Relaxed crystal structures

PbZn2F6 (P-31m), relaxed in r2SCAN:
{"group": "P-31m", "cell": {"a": 5.344, "c": 5.24}, "sites": [["Pb", "1a", 0, 0, 0], ["Zn", "2d", "1/3", "2/3", 0.5], ["F", "6k", 0.3683, 0, 0.2871]]}

SiF4 (F-43m), relaxed in r2SCAN:
{"group": "F-43m", "cell": {"a": 8.224}, "sites": [["Si", "4a", 0, 0, 0], ["F", "16e", 0.1095, 0.1095, 0.1095]]}
